Relaxed structures: P4/nmm BiOI(001) on P4/nmm LaSF(001)

1 cell of BiOI(001) on 1 of LaSF(001), with [010] along [100]; the film is strained by +1.1% and +1.1% in the plane and +0.9% along its normal. The learned potential PET-MAD placed the film on the substrate, for up to three pairs of terminations. DFT then relaxed up to 6 Å on each side of the interface, with the rest of the substrate held and the rest of the film rigid, and the same atoms of each slab alone.

The interface (4 Bi, 6 F, 4 I, 6 La, 4 O and 6 S atoms), relaxed in r2SCAN+rVV10:
30
Lattice="4.0386 0 0 0 4.0386 0 0 0 50.4" pbc="T T F"
S 2.022 0.001 6.747
La 0.004 2.014 7.642
F 2.022 2.016 9.258
F 0.006 4.034 9.26
La 2.022 4.037 10.864
S 0 2.019 11.687
S 2.019 0 13.793
La 0 2.019 14.615
F 0 0 16.206
F 2.019 2.019 16.206
La 2.019 0 17.798
S 0 2.019 18.62
S 2.019 0 20.725
La 0 2.019 21.55
F 0 0.001 23.138
F 2.018 2.019 23.138
La 2.018 0.002 24.732
S 4.036 2.021 25.616
I 2.01 0.005 28.281
Bi 4.024 2.025 30.065
O 4.032 0.006 31.273
O 2.007 2.022 31.273
Bi 2.01 0.003 32.469
I 4.031 2.023 34.302
I 2.011 0.002 37.547
Bi 4.03 2.023 39.38
O 4.03 0.001 40.581
O 2.01 2.022 40.583
Bi 2.005 0 41.782
I 4.034 2.023 43.622

The strained slab of P4/nmm BiOI(001) alone (4 Bi, 4 I and 4 O atoms), relaxed in r2SCAN+rVV10:
12
Lattice="4.0386 0 0 0 4.0386 0 0 0 28.8" pbc="T T F"
I 2.011 0.008 6.702
Bi 4.019 2.025 8.544
O 4.026 0.008 9.742
O 2.008 2.026 9.743
Bi 2.006 0.008 10.945
I 4.026 2.028 12.778
I 2.006 0.007 16.023
Bi 4.025 2.028 17.856
O 4.025 0.006 19.057
O 2.006 2.026 19.059
Bi 2 0.005 20.258
I 4.029 2.028 22.098
